Relaxed surfaces of DySCl (Pmmn)

Miller indices refer to the conventional cell with roughly a = 4.0 Å, b = 5.3 Å, c = 7.5 Å. A slab's termination, or an adsorbate's site, needn't be the most stable one. Unless it was free, the lattice is the bulk crystal's, which may come from another functional.

A (001) slab (4 Cl, 4 Dy and 4 S atoms), relaxed in r2SCAN+rVV10:
12
Lattice="3.986 0 0 0 5.3333 0 0 0 28.5993" pbc="T T F"
Cl 2.989 1.333 7.652
Dy 0.996 1.333 9.408
S 0.996 4 9.841
S 2.989 1.333 11.291
Dy 2.989 4 11.726
Cl 0.996 4 13.48
Cl 2.989 1.333 15.119
Dy 0.996 1.333 16.874
S 0.996 4 17.308
S 2.989 1.333 18.758
Dy 2.989 4 19.191
Cl 0.996 4 20.947
